Relaxed structures from a DFT study of these cases:
- the reaction Zr(hfac)3* + F* + Hhfac(g) → Zr(hfac)4* + HF(g) at a top Zr atom (originally bonded to already come out onto the surface, 6.4 Å from its site, and has 6 F) on fluorinated monoclinic ZrO2(-111), with 18.0 F per nm²
- the reaction Zr(hfac)4* → Zr vacancy + Zr(hfac)4(g) at a top Zr atom (originally bonded to already come out onto the surface, 6.4 Å from its site, and has 6 F) on fluorinated monoclinic ZrO2(-111), with 18.0 F per nm²
- the reaction Zr* + 4 F* → Zr vacancy + ZrF4(g) at a top Zr atom (originally bonded to already come out onto the surface, 6.4 Å from its site, and has 6 F) on fluorinated monoclinic ZrO2(-111), with 18.0 F per nm²
- the reaction Zr* + 4 F* + 4 Hhfac(g) → Zr vacancy + Zr(hfac)4(g) + 4 HF(g) at a top Zr atom (originally bonded to already come out onto the surface, 6.4 Å from its site, and has 6 F) on fluorinated monoclinic ZrO2(-111), with 18.0 F per nm²
- a top Zr atom (originally bonded to already come out onto the surface, 6.4 Å from its site, and has 6 F) carrying 3 hfac (the surface has 3 F fewer) on fluorinated monoclinic ZrO2(-111), with 18.0 F per nm²
- a top Zr atom (originally bonded to already come out onto the surface, 6.4 Å from its site, and has 6 F) carrying 4 hfac (the surface has 4 F fewer) on fluorinated monoclinic ZrO2(-111), with 18.0 F per nm²

They can include metastable forms and reference structures, such as a clean host or a free molecule. Learned potentials proposed many of the starting structures, and made any amorphous part.

A slab (C20F68H4O56Zr36), relaxed in r2SCAN+rVV10 with the first 48 atoms held:
184
Lattice="11.9703 0 0 -4.9808 11.1149 0 0 0 30" pbc="T T F"
F 9.416 1.998 6.005
F 3.769 5.708 6.004
F -1.879 9.416 6
F 6.556 1.361 6.582
F 0.907 5.067 6.582
F 7.224 8.771 6.582
F 2.499 2.951 6.812
F 8.819 6.657 6.812
F 3.168 10.36 6.813
F -0.054 2.424 6.918
F 6.268 6.127 6.92
F 0.618 9.832 6.919
F 1.662 0.015 7.116
F 7.983 3.722 7.116
F 2.332 7.427 7.116
F 10.669 0.321 7.457
F 5.018 4.027 7.457
F -0.633 7.733 7.457
Zr 9.733 2.516 7.792
Zr 4.082 6.221 7.793
Zr -1.568 9.925 7.79
O 4.276 0.652 7.855
O -1.375 4.358 7.854
O 4.945 8.062 7.856
Zr 6.382 0.217 8.083
Zr 0.73 3.923 8.081
Zr 7.05 7.628 8.082
Zr 3.832 2.529 8.253
Zr -1.818 6.235 8.253
Zr 4.502 9.94 8.254
F 8.421 0.907 8.529
F 2.77 4.612 8.528
F -2.88 8.319 8.529
Zr 0.496 0.382 8.725
Zr 6.815 4.087 8.724
Zr 1.165 7.793 8.724
F 1.828 2.098 8.913
F 8.149 5.802 8.914
F 2.499 9.507 8.915
O 5.924 2.207 8.965
O 0.273 5.912 8.964
O 6.593 9.617 8.966
O -0.662 2.122 9.224
O 5.658 5.827 9.225
O 0.008 9.533 9.225
O 8.57 3.279 9.473
O 2.92 6.984 9.473
O -2.73 10.69 9.473
O 3.844 2.992 10.202
O -1.813 6.61 10.218
O 4.531 10.4 10.174
O 6.607 0.256 10.5
O 0.997 3.929 10.528
O 7.362 7.648 10.513
O 0.238 0.273 10.814
O 6.541 4.019 10.832
O 0.887 7.703 10.835
Zr -0.065 5.706 11.134
Zr 6.233 9.414 11.11
Zr 5.507 2.046 11.154
O 4.921 7.87 11.177
O 4.205 0.458 11.32
Zr -0.309 2.294 11.337
Zr 6.043 6.075 11.331
Zr 0.359 9.784 11.359
O 9.672 1.748 11.528
Zr 8.595 3.588 11.535
O -1.343 4.116 11.494
Zr 2.961 7.26 11.512
O 4.11 5.451 11.621
O -1.594 9.157 11.619
Zr -2.719 10.964 11.572
Zr 8.386 0.183 11.666
Zr 2.781 3.867 11.796
Zr -2.882 7.559 11.78
O 2.421 9.358 11.992
O 1.749 1.964 12.091
O 8.084 5.635 12.096
O 7.291 2.009 12.334
O 1.721 5.685 12.349
O -4.011 9.372 12.408
O 5.139 10.315 12.617
O 4.415 2.836 12.716
O -1.129 6.647 12.662
O -0.372 1.447 13.363
O 6.134 6.605 13.387
O 0.523 10.256 13.439
O 3.513 7.714 13.524
O 8.766 3.755 13.623
O 8.141 0.115 13.823
O -2.492 11.085 13.76
F 6.244 4.056 13.902
O -3.179 7.363 13.944
F 0.969 7.603 13.948
O 2.357 3.691 13.987
Zr 2.315 9.354 14.121
Zr 1.423 1.771 14.253
F 0.039 5.044 14.311
Zr 7.802 5.488 14.277
Zr 10.371 0.069 14.392
Zr 7.865 2.199 14.529
Zr -1.09 6.896 14.621
F 6.382 8.919 14.619
Zr 4.401 3.456 14.725
F 5.79 1.584 14.75
O 4.055 5.441 14.777
Zr 1.948 5.709 14.83
Zr -3.413 9.317 14.763
Zr 4.945 7.281 14.881
O -1.342 8.858 14.915
O 9.575 1.605 15.249
Zr -0.601 10.805 15.199
F 3.363 1.72 15.326
F 4.172 9.486 15.339
F -4.682 11.047 15.301
F -2.427 5.596 15.5
F 0.612 2.468 15.835
F 7.653 3.769 15.837
F 6.56 6.188 15.8
F 2.871 7.367 15.842
F 1.21 9.698 15.786
F 0.372 6.677 16.061
F -2.443 10.584 16.195
F 2.104 4.692 16.433
F 8.18 8.389 16.398
F 5.048 3.486 16.534
F 7.438 0.966 16.732
F 4.85 0.282 16.938
F 5.185 7.816 17.205
F -0.643 4.643 17.439
F 9.255 0.257 17.729
H 10.144 2.604 17.725
C 8.076 0.841 17.962
F 2.737 2.299 17.984
F -1.763 6.439 17.951
C 9.321 3.007 18.297
C -1.426 5.209 18.353
F 3.401 8.114 18.442
H 2.699 5.776 18.549
C 4.64 7.673 18.511
C 8.199 2.242 18.571
F 7.336 0.034 18.684
C 9.306 4.356 18.652
C 3.65 5.392 18.883
C 4.767 6.204 18.935
F 1.436 3.727 18.976
C 2.594 3.071 19.06
O 7.184 2.584 19.23
C 3.79 4.033 19.204
O 8.385 4.971 19.245
O 5.939 5.89 19.287
F 5.359 8.474 19.262
F -0.713 5.342 19.491
O 4.827 3.484 19.633
F 2.535 2.274 20.138
Zr 6.706 4.269 20.491
F -0.869 2.51 20.997
O 8.56 3.49 21.438
F -3.629 8.529 21.509
O 7.485 5.945 21.614
O 5.066 5.091 21.745
O 6.162 2.641 21.807
F 2.172 5.598 21.78
F 5.105 0.079 21.871
C 9.578 4.059 21.91
C -1.21 3.107 22.148
C 8.621 6.255 22.063
C -2.259 5.409 22.221
C 4.166 4.548 22.435
C 5.132 2.352 22.473
C -3.245 7.723 22.5
F -0.129 3.741 22.619
H -1.33 5.787 22.613
C 4.098 3.212 22.818
C 3.017 5.491 22.825
C 5.095 0.888 22.933
F -1.998 8.058 22.856
F 10.419 2.156 23.024
F 3.467 6.708 23.118
H 3.269 2.858 23.408
F 7.921 7.937 23.551
F 4.003 0.613 23.659
F 6.171 0.615 23.681
F 2.315 5.034 23.869

A slab (C20F68H4O56Zr36), relaxed in r2SCAN+rVV10 with the first 48 atoms held:
184
Lattice="11.9703 0 0 -4.9808 11.1149 0 0 0 30" pbc="T T F"
F 9.416 1.998 6.005
F 3.769 5.708 6.004
F -1.879 9.416 6
F 6.556 1.361 6.582
F 0.907 5.067 6.582
F 7.224 8.771 6.582
F 2.499 2.951 6.812
F 8.819 6.657 6.812
F 3.168 10.36 6.813
F -0.054 2.424 6.918
F 6.268 6.127 6.92
F 0.618 9.832 6.919
F 1.662 0.015 7.116
F 7.983 3.722 7.116
F 2.332 7.427 7.116
F 10.669 0.321 7.457
F 5.018 4.027 7.457
F -0.633 7.733 7.457
Zr 9.733 2.516 7.792
Zr 4.082 6.221 7.793
Zr -1.568 9.925 7.79
O 4.276 0.652 7.855
O -1.375 4.358 7.854
O 4.945 8.062 7.856
Zr 6.382 0.217 8.083
Zr 0.73 3.923 8.081
Zr 7.05 7.628 8.082
Zr 3.832 2.529 8.253
Zr -1.818 6.235 8.253
Zr 4.502 9.94 8.254
F 8.421 0.907 8.529
F 2.77 4.612 8.528
F -2.88 8.319 8.529
Zr 0.496 0.382 8.725
Zr 6.815 4.087 8.724
Zr 1.165 7.793 8.724
F 1.828 2.098 8.913
F 8.149 5.802 8.914
F 2.499 9.507 8.915
O 5.924 2.207 8.965
O 0.273 5.912 8.964
O 6.593 9.617 8.966
O -0.662 2.122 9.224
O 5.658 5.827 9.225
O 0.008 9.533 9.225
O 8.57 3.279 9.473
O 2.92 6.984 9.473
O -2.73 10.69 9.473
O 3.841 2.995 10.201
O -1.801 6.626 10.203
O 4.531 10.401 10.201
O 6.631 0.239 10.507
O 0.979 3.912 10.527
O 7.35 7.654 10.522
O 0.25 0.294 10.817
O 6.554 4.008 10.798
O 0.893 7.729 10.829
Zr -0.072 5.694 11.137
Zr 5.524 2.045 11.157
O 4.9 7.872 11.164
Zr 6.19 9.422 11.153
O 4.214 0.455 11.276
Zr -0.328 2.298 11.35
Zr 0.399 9.783 11.317
Zr 6.027 6.052 11.366
O 9.673 1.75 11.503
O -1.36 4.114 11.534
Zr 2.955 7.276 11.507
Zr -2.697 10.985 11.516
Zr 8.572 3.546 11.556
O 4.097 5.454 11.626
O -1.584 9.176 11.614
Zr 8.417 0.191 11.739
Zr -2.873 7.567 11.715
Zr 2.791 3.878 11.784
O 2.482 9.362 12.037
O 1.721 1.99 12.132
O 8.138 5.619 12.06
O 7.278 1.986 12.325
O 1.701 5.701 12.294
O -3.984 9.425 12.379
O -1.147 6.657 12.633
O 4.387 2.771 12.719
O 5.202 10.359 12.719
F 6.069 4.486 13.255
O 6.223 6.891 13.305
O 0.586 10.29 13.358
O -0.434 1.521 13.457
O 3.397 7.58 13.553
O 8.679 3.669 13.731
O -2.397 11.105 13.756
O 8.214 0.2 13.903
O -3.164 7.412 13.892
F 0.858 7.711 13.857
O 2.46 3.824 13.979
Zr 7.739 5.531 14.143
Zr 1.442 1.918 14.232
Zr 2.307 9.324 14.156
F 0.09 5.151 14.263
Zr -3.377 9.364 14.512
Zr 10.481 0.063 14.619
Zr -1.113 6.965 14.589
F 5.79 1.601 14.705
Zr 7.896 2.11 14.715
Zr 4.557 3.613 14.681
F 6.452 9.121 14.656
Zr 1.999 5.87 14.763
O 4.146 5.56 14.906
Zr 5.006 7.402 14.885
O -1.359 8.995 14.856
Zr -0.575 10.953 14.925
F 0.61 0.101 15.213
F 3.375 1.76 15.196
F 4.172 9.468 15.178
F 6.798 3.94 15.359
F -2.451 5.568 15.351
O 9.57 1.467 15.706
F 0.559 2.751 15.7
F 6.771 6.471 15.681
F 2.524 7.726 15.714
F 1.281 10.18 15.741
F 0.281 6.745 16.021
F 2.064 4.971 16.422
F -3.627 8.872 16.35
F 4.638 3.301 16.554
F 7.406 1.987 16.71
F -1.025 10.888 16.776
O 4.887 7.648 16.908
O 5.896 10.444 16.98
F -1.872 7.113 17.477
O 9.067 3.872 17.567
F 1.309 0.32 17.721
F 8.114 6.29 17.796
F 2.16 2.685 17.911
C -2.046 4.758 17.88
F 0.52 8.768 17.938
C 6.497 9.878 17.916
O 2.971 10.965 17.994
Zr 9.067 1.798 18.1
O -0.764 2.221 18.069
C -0.701 4.584 18.129
F 5.599 5.318 18.07
C -2.587 6.173 18.141
C 5.436 7.656 18.057
C -0.146 3.312 18.235
F 2.637 8.383 18.22
H -0.089 5.449 18.33
C -4.215 10.545 18.54
C 6.184 8.671 18.581
C 1.609 9.1 18.642
C 1.907 10.612 18.559
C 1.307 3.232 18.768
C 5.252 6.351 18.841
F -3.277 9.64 18.856
F 1.764 4.442 19.101
C 5.957 0.307 19.215
O 7.32 2.238 19.245
F 3.971 6.199 19.192
F -2.474 6.452 19.446
C 6.245 1.623 19.511
F 4.546 3.265 19.516
H 6.696 8.477 19.511
H 0.065 10.977 19.584
F 0.427 0.042 19.688
O 9.669 0.441 19.655
F 1.298 2.49 19.89
O 9.546 3.051 19.921
F 1.363 8.766 19.924
F 5.995 6.315 19.955
C 5.232 2.45 20.318
F 4 9.257 20.819
C 9.549 0.431 20.916
F 4.356 1.664 20.96
C 9.48 2.803 21.143
F 5.87 3.192 21.23
F 5.941 9.757 21.645
C 4.663 10.153 21.557
C 9.387 1.538 21.729
F -1.309 4.742 21.762
F 8.495 4.844 21.773
C 9.543 4.056 22.029
H 9.302 1.429 22.797
F 4.145 10.146 22.789
F 9.536 3.757 23.333

A slab (C20F68H4O56Zr36), relaxed in r2SCAN+rVV10 with the first 48 atoms held:
184
Lattice="11.9703 0 0 -4.9808 11.1149 0 0 0 30" pbc="T T F"
F 9.416 1.998 6.005
F 3.769 5.708 6.004
F -1.879 9.416 6
F 6.556 1.361 6.582
F 0.907 5.067 6.582
F 7.224 8.771 6.582
F 2.499 2.951 6.812
F 8.819 6.657 6.812
F 3.168 10.36 6.813
F -0.054 2.424 6.918
F 6.268 6.127 6.92
F 0.618 9.832 6.919
F 1.662 0.015 7.116
F 7.983 3.722 7.116
F 2.332 7.427 7.116
F 10.669 0.321 7.457
F 5.018 4.027 7.457
F -0.633 7.733 7.457
Zr 9.733 2.516 7.792
Zr 4.082 6.221 7.793
Zr -1.568 9.925 7.79
O 4.276 0.652 7.855
O -1.375 4.358 7.854
O 4.945 8.062 7.856
Zr 6.382 0.217 8.083
Zr 0.73 3.923 8.081
Zr 7.05 7.628 8.082
Zr 3.832 2.529 8.253
Zr -1.818 6.235 8.253
Zr 4.502 9.94 8.254
F 8.421 0.907 8.529
F 2.77 4.612 8.528
F -2.88 8.319 8.529
Zr 0.496 0.382 8.725
Zr 6.815 4.087 8.724
Zr 1.165 7.793 8.724
F 1.828 2.098 8.913
F 8.149 5.802 8.914
F 2.499 9.507 8.915
O 5.924 2.207 8.965
O 0.273 5.912 8.964
O 6.593 9.617 8.966
O -0.662 2.122 9.224
O 5.658 5.827 9.225
O 0.008 9.533 9.225
O 8.57 3.279 9.473
O 2.92 6.984 9.473
O -2.73 10.69 9.473
O 3.85 3 10.194
O -1.814 6.616 10.209
O 4.519 10.39 10.202
O 6.634 0.248 10.515
O 0.982 3.917 10.507
O 7.359 7.671 10.527
O 0.241 0.272 10.813
O 6.538 4.008 10.841
O 0.891 7.718 10.826
Zr -0.072 5.696 11.123
Zr 6.212 9.436 11.149
Zr 5.525 2.043 11.152
O 4.92 7.872 11.185
O 4.22 0.464 11.295
Zr -0.322 2.288 11.346
Zr 6.046 6.081 11.324
Zr 0.377 9.778 11.317
O 9.664 1.739 11.524
O -1.35 4.11 11.503
Zr 2.957 7.26 11.516
Zr -2.705 10.966 11.536
Zr 8.586 3.57 11.563
O 4.112 5.452 11.631
O -1.587 9.161 11.587
Zr 8.404 0.169 11.75
Zr 2.765 3.883 11.762
Zr -2.879 7.562 11.762
O 1.761 1.969 12.074
O 8.076 5.644 12.079
O 2.416 9.351 12.054
O 1.704 5.69 12.295
O 7.281 1.975 12.373
O -3.982 9.402 12.437
O -1.133 6.638 12.642
O 4.388 2.852 12.7
O 5.17 10.327 12.698
O -0.36 1.47 13.366
O 6.116 6.615 13.384
O 0.498 10.229 13.396
O 3.503 7.69 13.519
O 8.715 3.766 13.626
O 2.635 0.002 13.719
O 8.12 0.07 13.934
F 6.215 4.073 13.912
O -3.173 7.362 13.916
O 2.331 3.728 13.984
F 0.933 7.589 13.975
Zr 1.423 1.792 14.218
Zr 2.304 9.299 14.181
F 0.036 5.05 14.295
Zr 7.81 5.488 14.279
Zr 10.375 0.09 14.544
F 5.643 1.519 14.608
Zr 7.825 2.185 14.633
Zr -1.105 6.901 14.597
Zr 4.361 3.493 14.666
F 6.448 8.904 14.714
Zr -3.363 9.309 14.718
O 4.012 5.473 14.841
O -1.308 8.887 14.796
Zr 1.903 5.698 14.936
Zr 4.956 7.293 14.865
Zr -0.61 10.866 14.958
O 9.625 1.743 15.12
F -4.478 11.074 15.133
F 4.166 9.356 15.315
F 3.339 1.762 15.371
F -2.419 5.636 15.523
F 0.647 2.459 15.837
F 7.682 3.901 15.826
F 6.611 6.317 15.79
F 2.692 7.491 15.793
F 1.085 9.913 15.812
F 0.27 6.621 16.113
F -2.254 10.601 16.199
F 5.142 3.429 16.435
F -3.578 8.35 16.361
F 2.095 4.704 16.53
O 7.259 1.295 16.589
F 5.621 10.845 16.666
F 4.78 0.818 17.289
F 4.58 6.581 17.343
C 6.944 1.797 17.701
O 9.826 1.846 17.878
C 5.57 1.38 18.259
C 9.092 2.759 18.322
F -0.981 4.18 18.263
F 6.343 5.705 18.308
O 5.525 8.787 18.295
F -1.302 9.144 18.254
F 1.541 8.945 18.431
O -4.284 10.232 18.397
C 7.702 2.668 18.469
F 9.054 5.127 18.492
C 5.257 6.439 18.523
Zr 10.696 0.013 18.697
F 4.888 2.365 18.817
C 9.789 4.049 18.81
O 3.693 10.41 18.848
F -3 8.022 19.004
C -3.21 10.385 19.032
F 2.137 3.665 19.12
C 5.623 7.829 19.08
C -2.3 9.141 19.15
F 5.716 0.42 19.192
H 7.202 3.328 19.167
O 0.13 1.538 19.271
F 4.456 5.763 19.341
C 2.181 0.437 19.671
C 1.327 1.532 19.67
C 2.035 8.956 19.663
F 2.72 7.804 19.842
C 3.007 10.123 19.873
H 3.146 0.494 20.148
F 9.92 4.034 20.147
C 1.83 2.895 20.167
O 9.75 1.147 20.408
C 6.031 7.843 20.426
F -1.741 9.122 20.373
F 1.027 8.967 20.539
O 6.173 10.199 20.571
F 2.93 2.765 20.929
F 0.896 3.512 20.889
H 6.112 6.914 20.969
C 6.3 9.034 21.058
C 3.084 10.748 21.106
C 8.888 0.759 21.226
H 2.412 10.472 21.902
F 7.81 2.672 22.06
C 8.673 1.701 22.421
C 6.777 9.05 22.511
F -3.982 9.618 22.582
F 9.809 2.274 22.801
F 6.857 7.827 23.041
F 5.934 9.777 23.26
F 8.146 1.058 23.472

A slab (C20F68H4O56Zr36), relaxed in r2SCAN+rVV10 with the first 48 atoms held:
184
Lattice="11.9703 0 0 -4.9808 11.1149 0 0 0 30" pbc="T T F"
F 9.416 1.998 6.005
F 3.769 5.708 6.004
F -1.879 9.416 6
F 6.556 1.361 6.582
F 0.907 5.067 6.582
F 7.224 8.771 6.582
F 2.499 2.951 6.812
F 8.819 6.657 6.812
F 3.168 10.36 6.813
F -0.054 2.424 6.918
F 6.268 6.127 6.92
F 0.618 9.832 6.919
F 1.662 0.015 7.116
F 7.983 3.722 7.116
F 2.332 7.427 7.116
F 10.669 0.321 7.457
F 5.018 4.027 7.457
F -0.633 7.733 7.457
Zr 9.733 2.516 7.792
Zr 4.082 6.221 7.793
Zr -1.568 9.925 7.79
O 4.276 0.652 7.855
O -1.375 4.358 7.854
O 4.945 8.062 7.856
Zr 6.382 0.217 8.083
Zr 0.73 3.923 8.081
Zr 7.05 7.628 8.082
Zr 3.832 2.529 8.253
Zr -1.818 6.235 8.253
Zr 4.502 9.94 8.254
F 8.421 0.907 8.529
F 2.77 4.612 8.528
F -2.88 8.319 8.529
Zr 0.496 0.382 8.725
Zr 6.815 4.087 8.724
Zr 1.165 7.793 8.724
F 1.828 2.098 8.913
F 8.149 5.802 8.914
F 2.499 9.507 8.915
O 5.924 2.207 8.965
O 0.273 5.912 8.964
O 6.593 9.617 8.966
O -0.662 2.122 9.224
O 5.658 5.827 9.225
O 0.008 9.533 9.225
O 8.57 3.279 9.473
O 2.92 6.984 9.473
O -2.73 10.69 9.473
O 3.844 2.99 10.2
O -1.814 6.609 10.223
O 4.531 10.398 10.172
O 6.605 0.255 10.495
O 0.998 3.932 10.532
O 7.363 7.647 10.518
O 0.236 0.271 10.815
O 6.543 4.021 10.832
O 0.886 7.703 10.835
Zr -0.067 5.708 11.141
Zr 6.233 9.414 11.112
Zr 5.51 2.045 11.152
O 4.921 7.87 11.186
O 4.204 0.457 11.318
Zr -0.309 2.296 11.337
Zr 6.046 6.074 11.333
Zr 0.356 9.784 11.354
O 9.673 1.749 11.52
Zr 8.594 3.586 11.537
O -1.343 4.117 11.495
Zr 2.962 7.259 11.51
O 4.11 5.45 11.613
O -1.596 9.154 11.617
Zr -2.719 10.962 11.57
Zr 8.386 0.189 11.661
Zr 2.783 3.865 11.793
Zr -2.88 7.556 11.792
O 2.42 9.36 11.985
O 1.747 1.957 12.086
O 8.089 5.631 12.104
O 7.29 2.009 12.329
O 1.725 5.689 12.352
O -4.01 9.37 12.414
O 5.134 10.32 12.613
O 4.418 2.833 12.711
O -1.125 6.654 12.676
O -0.383 1.457 13.368
O 6.141 6.605 13.385
O 0.512 10.249 13.437
O 3.487 7.703 13.533
O 8.772 3.742 13.623
O 8.137 0.123 13.815
O -2.49 11.081 13.762
F 6.252 4.046 13.901
O 2.356 3.682 13.968
O -3.178 7.36 13.964
F 0.969 7.605 13.985
Zr 2.311 9.366 14.105
Zr 1.42 1.77 14.252
F 0.052 5.037 14.289
Zr 7.806 5.478 14.288
Zr 10.368 0.07 14.392
Zr 7.866 2.206 14.544
Zr -1.078 6.886 14.642
F 6.367 8.931 14.591
Zr 4.401 3.452 14.718
O 4.072 5.433 14.724
F 5.793 1.576 14.754
Zr 1.969 5.7 14.811
Zr -3.416 9.316 14.759
Zr 4.947 7.282 14.871
O -1.342 8.851 14.936
Zr -0.607 10.803 15.198
O 9.555 1.578 15.282
F 3.363 1.718 15.326
F 4.159 9.478 15.317
F -4.684 11.051 15.295
F -2.408 5.564 15.476
F 0.634 2.472 15.839
F 7.669 3.795 15.833
F 6.547 6.197 15.807
F 1.233 9.726 15.786
F 2.924 7.312 15.883
F 0.409 6.604 16.071
F -2.45 10.584 16.195
F 2.18 4.652 16.398
F 8.103 8.441 16.404
F 5.067 3.499 16.518
F 7.378 1.147 16.837
F 4.831 0.272 16.945
F 5.246 7.962 17.183
F -1.729 7.118 17.545
F 9.068 0.019 17.641
F -1.122 5.04 17.84
C 7.986 0.726 17.988
F 2.808 2.336 18.005
F 3.461 8.208 18.429
H 2.804 5.862 18.498
C -1.355 6.188 18.462
C 4.709 7.786 18.478
F 2.155 11.025 18.594
C 3.766 5.485 18.807
C 8.303 1.912 18.907
O 7.395 2.783 18.938
F 1.556 3.845 18.941
C 4.864 6.314 18.87
C 2.707 3.175 19.032
F -0.216 6.611 19.017
C 3.925 4.12 19.103
O 8.549 5.276 19.131
O 6.049 6.016 19.21
F 5.417 8.587 19.25
H 10.204 1.105 19.474
O 4.983 3.57 19.475
C -2.486 6.029 19.492
C 9.462 1.863 19.666
F 2.664 2.445 20.161
Zr 6.886 4.368 20.306
C 9.654 2.774 20.707
C -2.371 6.736 20.69
H -1.52 7.376 20.852
F -0.17 1.783 21.085
O 8.849 3.645 21.109
F -0.36 3.934 21.286
O 6.525 2.632 21.544
C -0.988 2.763 21.48
F 5.685 0.004 21.561
O 5.228 4.985 21.644
O 7.59 5.904 21.634
C 8.619 6.636 21.662
F 2.376 5.318 21.785
C 5.572 2.24 22.276
C 4.426 4.347 22.37
C 5.681 0.761 22.665
C 4.506 3.002 22.726
F 10.762 2.624 22.79
C 3.214 5.171 22.831
C -3.242 7.475 22.941
F -2.155 8.255 22.95
F 7.651 8.259 23.066
F 3.582 6.383 23.239
F 6.827 0.543 23.322
F 4.67 0.362 23.444
H 3.75 2.561 23.354
F 2.535 4.576 23.817
F 8.784 6.67 24.01

A slab (C20F68H4O56Zr36), relaxed in r2SCAN+rVV10 with the first 48 atoms held:
184
Lattice="11.9703 0 0 -4.9808 11.1149 0 0 0 30" pbc="T T F"
F 9.416 1.998 6.005
F 3.769 5.708 6.004
F -1.879 9.416 6
F 6.556 1.361 6.582
F 0.907 5.067 6.582
F 7.224 8.771 6.582
F 2.499 2.951 6.812
F 8.819 6.657 6.812
F 3.168 10.36 6.813
F -0.054 2.424 6.918
F 6.268 6.127 6.92
F 0.618 9.832 6.919
F 1.662 0.015 7.116
F 7.983 3.722 7.116
F 2.332 7.427 7.116
F 10.669 0.321 7.457
F 5.018 4.027 7.457
F -0.633 7.733 7.457
Zr 9.733 2.516 7.792
Zr 4.082 6.221 7.793
Zr -1.568 9.925 7.79
O 4.276 0.652 7.855
O -1.375 4.358 7.854
O 4.945 8.062 7.856
Zr 6.382 0.217 8.083
Zr 0.73 3.923 8.081
Zr 7.05 7.628 8.082
Zr 3.832 2.529 8.253
Zr -1.818 6.235 8.253
Zr 4.502 9.94 8.254
F 8.421 0.907 8.529
F 2.77 4.612 8.528
F -2.88 8.319 8.529
Zr 0.496 0.382 8.725
Zr 6.815 4.087 8.724
Zr 1.165 7.793 8.724
F 1.828 2.098 8.913
F 8.149 5.802 8.914
F 2.499 9.507 8.915
O 5.924 2.207 8.965
O 0.273 5.912 8.964
O 6.593 9.617 8.966
O -0.662 2.122 9.224
O 5.658 5.827 9.225
O 0.008 9.533 9.225
O 8.57 3.279 9.473
O 2.92 6.984 9.473
O -2.73 10.69 9.473
O 3.84 2.951 10.208
O -1.813 6.649 10.202
O 4.523 10.384 10.203
O 6.671 0.228 10.547
O 1.001 3.939 10.527
O 7.336 7.639 10.563
O 0.227 0.306 10.828
O 6.553 4.002 10.818
O 0.896 7.702 10.843
Zr 5.546 2.022 11.134
Zr -0.109 5.738 11.155
Zr 6.223 9.439 11.163
O 4.251 0.466 11.296
Zr -0.259 2.357 11.286
Zr 6.034 6.07 11.342
O 4.91 7.87 11.283
Zr 0.39 9.775 11.35
O -1.398 4.146 11.352
Zr 8.618 3.543 11.481
Zr 2.963 7.237 11.524
O 9.745 1.745 11.601
O 4.071 5.433 11.561
O -1.572 9.158 11.571
Zr -2.692 10.984 11.55
Zr 8.464 0.138 11.789
Zr 2.792 3.844 11.807
Zr -2.853 7.586 11.792
O 1.748 1.916 12.09
O 8.084 5.565 12.099
O 2.459 9.293 12.088
O 7.341 1.992 12.332
O 1.672 5.653 12.371
O -3.962 9.421 12.373
O 4.548 2.964 12.699
O -1.192 6.598 12.677
O 5.177 10.313 12.695
F -0.218 2.664 13.381
O 6.028 6.423 13.406
O 0.455 10.14 13.409
O 3.278 7.383 13.643
O 2.735 0.091 13.672
F 8.829 3.72 13.683
O -3.272 7.435 13.91
O 3.086 11.112 13.943
O 2.456 3.727 13.967
F 0.768 7.57 14.033
Zr 7.691 5.542 14.192
Zr 2.158 9.19 14.186
Zr 1.448 1.773 14.329
O 0.241 0.112 14.447
F 0.047 5.227 14.527
Zr 7.535 1.997 14.561
O 6.554 3.851 14.589
Zr 2.049 5.737 14.623
F 6.293 8.842 14.642
O 5.605 1.413 14.709
F 9.742 1.722 14.697
Zr 4.559 3.36 14.719
Zr -1.251 6.967 14.722
Zr -3.503 9.468 14.672
Zr 5.257 10.894 14.741
O -1.45 8.965 14.811
Zr -0.657 10.906 15.049
O 4.082 5.341 15.077
Zr 4.902 7.189 15.132
F 3.994 9.218 15.264
F 3.282 1.835 15.463
F 9.372 5.547 15.455
F 6.72 6.309 15.82
F 2.429 7.416 15.846
F 1.146 9.993 15.814
F 0.701 2.428 15.942
F -2.535 10.813 16.069
F -3.802 8.595 16.344
F 7.829 1.579 16.401
F -0.271 7.009 16.397
O 1.774 4.916 16.575
F 5.383 10.805 16.637
F 4.941 3.213 16.774
F 4.844 7.488 17.011
F -0.806 4.487 17.124
F -0.71 9.474 17.485
C 1.373 5.292 17.714
O 4.971 0.818 17.841
F 0.547 0.518 17.911
C -0.044 4.855 18.138
F 1.208 8.744 18.216
O 4.214 4.994 18.311
F 9.517 2.59 18.38
C 0.257 9.653 18.408
C 0.779 11.094 18.367
O 2.817 1.96 18.621
O 6.794 2.574 18.715
C 2.112 5.988 18.664
C 3.493 5.908 18.802
F -2.906 10.378 18.81
C 7.003 0.233 18.935
C 7.476 1.539 18.948
Zr 4.68 2.977 18.859
F 0.117 3.774 18.944
F -0.672 5.79 18.854
C 1.216 0.265 19.03
H 2.652 10.53 19.25
C 8.938 1.831 19.306
H 1.567 6.553 19.409
F 9.655 0.72 19.466
C 1.999 1.503 19.482
F 3.705 8.159 19.537
F -0.295 9.427 19.608
F 5.476 6.913 19.662
C 4.158 6.916 19.764
F -4.633 10.976 19.965
O 3.302 3.775 20.441
O 5.802 4.126 20.363
O 4.83 1.56 20.469
F 8.966 2.513 20.475
C 1.757 2.023 20.741
F 3.828 6.603 21.034
C 2.372 3.225 21.077
F 7.818 5.572 21.294
H 1.003 1.588 21.375
C 6.212 3.853 21.51
C 5.308 1.613 21.643
F 1.236 5.134 21.848
F 1.049 10.517 21.998
C 5.985 2.668 22.224
C 7.025 4.977 22.177
F -1.067 10.921 22.247
C 1.875 4.037 22.28
C 5.137 0.307 22.43
F 6.184 5.89 22.684
F 1.033 3.338 23.048
F 2.907 4.426 23.037
H 6.372 2.568 23.225
F 7.781 4.51 23.181
F 5.328 0.481 23.742
